Relaxed surfaces of Sc2InN (P63/mmc)

Miller indices refer to the conventional cell with roughly a = 3.3 Å, c = 15.0 Å. A slab's termination, or an adsorbate's site, needn't be the most stable one. Unless it was free, the lattice is the bulk crystal's, which may come from another functional.

A (0001) slab (2 In, 2 N and 4 Sc atoms), relaxed in r2SCAN with the first 3 atoms held:
8
Lattice="3.2671 0 0 -1.6335 2.8294 0 0 0 27.2267" pbc="T T F"
In 0 1.886 12.358
Sc 1.634 0.943 14.869
N 0 0 16.067
Sc 0 1.886 7.421
N 0 0 8.665
Sc 1.634 0.943 9.829
Sc 0 1.886 17.283
In 1.634 0.943 19.799

A (10-10) slab (8 In, 8 N and 16 Sc atoms), relaxed in r2SCAN:
32
Lattice="3.2671 0 0 0 14.8375 0 0 0 27.1606" pbc="T T F"
In 1.634 3.709 7.503
Sc 0 1.249 8.493
Sc 0 6.169 8.493
N 1.634 0.123 9.392
N 1.634 7.296 9.392
In 0 3.709 10.292
Sc 0 8.533 10.289
Sc 0 13.723 10.289
In 1.634 11.128 11.046
Sc 1.634 1.276 11.273
Sc 1.634 6.143 11.273
N 0 0.02 12.167
N 0 7.399 12.167
Sc 1.634 8.611 13.068
Sc 1.634 13.645 13.068
In 1.634 3.709 13.284
In 0 11.128 13.876
Sc 0 1.192 14.092
Sc 0 6.226 14.092
N 1.634 7.438 14.994
N 1.634 14.818 14.994
Sc 0 8.695 15.887
Sc 0 13.562 15.887
In 0 3.709 16.115
Sc 1.634 1.115 16.872
Sc 1.634 6.304 16.872
In 1.634 11.128 16.869
N 0 7.542 17.768
N 0 14.715 17.768
Sc 1.634 8.668 18.668
Sc 1.634 13.588 18.668
In 0 11.128 19.658

A (10-11) slab (8 In, 8 N and 16 Sc atoms), relaxed in r2SCAN with the first 13 atoms held:
32
Lattice="3.2671 0 0 1.6335 15.1048 0 0 0 26.9365" pbc="T T F"
N 3.267 6.227 11.38
In 1.634 2.407 11.612
Sc 1.634 14.869 12.068
Sc 1.634 7.228 12.531
N 3.267 13.515 12.77
Sc 3.267 4.697 13.009
Sc 1.634 12.161 13.472
In 3.267 9.518 13.928
N 1.634 5.697 14.16
In 3.267 1.877 14.391
Sc 3.267 14.339 14.847
Sc 3.267 6.698 15.311
N 1.634 12.985 15.549
Sc 3.267 5.715 7.666
N 1.634 6.66 8.593
In 3.267 2.84 8.72
Sc 1.634 0.286 9.373
Sc 3.267 7.706 9.782
N 1.634 14.108 10.029
Sc 1.634 5.166 10.26
Sc 3.267 12.713 10.71
In 1.634 10.057 11.06
Sc 1.634 4.173 15.883
Sc 3.267 11.59 16.214
In 1.634 8.972 16.727
N 3.267 5.317 16.935
In 1.634 1.322 17.146
Sc 1.634 13.755 17.597
Sc 1.634 6.213 18.053
N 3.267 12.372 18.262
Sc 1.634 11.091 18.935
In 3.267 8.481 19.458

A (20-21) slab (16 In, 16 N and 32 Sc atoms), relaxed in r2SCAN with the first 28 atoms held:
64
Lattice="3.2671 0 0 1.6335 29.8095 0 0 0 28.0406" pbc="T T F"
Sc 1.634 20.515 11.675
In 1.634 3.066 11.906
N 3.267 14.233 12.023
In 1.634 25.401 12.141
Sc 1.634 7.952 12.372
Sc 3.267 0.477 12.607
N 3.267 21.619 12.728
Sc 1.634 12.951 12.848
Sc 3.267 5.476 13.083
In 1.634 17.836 13.314
N 3.267 29.004 13.432
In 3.267 10.362 13.549
Sc 1.634 22.722 13.78
Sc 3.267 15.248 14.015
N 1.634 6.58 14.136
Sc 1.634 27.721 14.257
Sc 3.267 20.246 14.492
In 3.267 2.797 14.723
N 1.634 13.965 14.84
In 3.267 25.132 14.957
Sc 3.267 7.683 15.188
Sc 1.634 0.209 15.423
N 1.634 21.35 15.544
Sc 3.267 12.682 15.665
Sc 1.634 5.207 15.9
In 3.267 17.568 16.131
N 1.634 28.735 16.248
In 1.634 10.093 16.366
Sc 3.267 5.99 7.684
In 1.634 18.396 7.727
N 1.634 7.02 8.514
Sc 3.267 15.822 8.477
Sc 3.267 20.788 8.937
In 3.267 3.224 8.994
N 1.634 14.605 9.259
Sc 3.267 8.168 9.604
Sc 1.634 0.737 9.876
N 1.634 21.835 9.935
Sc 3.267 13.285 10.051
Sc 1.634 5.688 10.314
In 3.267 18.133 10.478
In 1.634 10.647 10.634
N 1.634 29.331 10.651
Sc 3.267 22.97 10.979
Sc 1.634 15.568 11.231
N 3.267 6.848 11.352
Sc 3.267 28.007 11.461
Sc 3.267 22.497 16.576
Sc 1.634 14.957 16.815
N 3.267 6.444 16.902
Sc 3.267 27.408 17.04
Sc 1.634 20.024 17.288
In 1.634 2.501 17.516
N 3.267 13.642 17.622
In 1.634 24.854 17.797
Sc 1.634 7.418 17.934
Sc 1.634 29.69 18.218
N 3.267 21.163 18.322
Sc 1.634 12.417 18.397
N 3.267 28.372 19.01
In 3.267 9.835 19.12
Sc 1.634 22.205 19.325
Sc 1.634 27.158 19.797
In 3.267 24.589 20.546

A (10-12) slab (8 In, 8 N and 16 Sc atoms), relaxed in r2SCAN:
32
Lattice="3.2671 0 0 0 15.8799 0 0 0 25.4476" pbc="T T F"
Sc 0 4.952 7.597
In 0 2.019 8.207
Sc 1.634 15.318 8.442
N 1.634 5.68 8.681
N 0 13.949 8.87
In 0 9.759 9.164
Sc 1.634 12.463 9.264
Sc 0 6.648 9.959
Sc 1.634 4.031 10.13
In 1.634 1.118 11.008
Sc 0 14.35 11.027
N 0 4.89 11.393
N 1.634 12.876 11.422
In 1.634 8.708 11.689
Sc 0 11.415 11.831
Sc 1.634 5.715 12.64
Sc 0 3.107 12.808
Sc 1.634 13.287 13.617
In 0 0.115 13.759
N 0 11.826 14.025
N 1.634 3.932 14.054
In 0 7.704 14.44
Sc 1.634 10.352 14.42
Sc 0 4.791 15.317
Sc 1.634 2.175 15.488
Sc 0 12.239 16.184
In 1.634 14.944 16.284
N 1.634 10.753 16.577
N 0 3.142 16.766
Sc 0 9.384 17.006
In 1.634 6.803 17.241
Sc 1.634 3.87 17.851

A (20-23) slab (16 In, 16 N and 32 Sc atoms), relaxed in r2SCAN with the first 31 atoms held:
64
Lattice="3.2671 0 0 1.6335 30.865 0 0 0 27.1309" pbc="T T F"
In 1.634 1.751 11.293
Sc 3.267 12.075 11.304
Sc 1.634 22.291 11.283
N 3.267 5.576 11.407
In 1.634 9.402 11.52
Sc 3.267 19.727 11.53
Sc 1.634 29.943 11.51
N 3.267 28.531 12.087
Sc 1.634 6.47 12.643
In 3.267 16.794 12.653
Sc 1.634 27.119 12.664
N 1.634 20.62 12.767
Sc 3.267 3.905 12.891
Sc 1.634 14.121 12.87
In 3.267 24.446 12.88
N 3.267 12.709 13.447
In 3.267 0.973 14.014
Sc 1.634 11.297 14.024
Sc 3.267 21.513 14.003
N 1.634 4.798 14.127
In 3.267 8.624 14.24
Sc 3.267 29.164 14.23
Sc 1.634 18.949 14.251
N 1.634 27.753 14.807
Sc 3.267 5.691 15.363
In 1.634 16.016 15.374
Sc 3.267 26.341 15.384
N 3.267 19.842 15.487
Sc 1.634 3.127 15.611
Sc 3.267 13.343 15.59
In 1.634 23.668 15.6
Sc 3.267 5.42 7.665
In 3.267 2.451 8.45
N 1.634 6.273 8.677
Sc 3.267 30.712 8.875
Sc 1.634 20.469 8.985
N 1.634 29.372 9.413
In 1.634 17.509 9.804
Sc 3.267 7.203 9.964
N 3.267 21.259 10.017
Sc 3.267 27.921 9.963
Sc 1.634 4.626 10.196
Sc 3.267 14.883 10.237
In 1.634 25.237 10.194
N 1.634 13.537 10.765
N 1.634 11.913 16.156
In 1.634 0.183 16.7
Sc 3.267 10.471 16.698
Sc 1.634 20.797 16.682
N 3.267 4.152 16.82
Sc 1.634 28.366 16.929
In 1.634 7.813 16.978
Sc 3.267 18.197 17.019
N 3.267 26.917 17.479
Sc 1.634 4.911 18.018
Sc 1.634 25.581 18.018
In 3.267 15.218 18.065
N 1.634 19.261 18.235
Sc 1.634 12.502 18.271
In 3.267 22.984 18.44
N 3.267 11.062 18.809
Sc 3.267 20.068 19.26
Sc 1.634 9.722 19.358
In 3.267 7.06 19.636
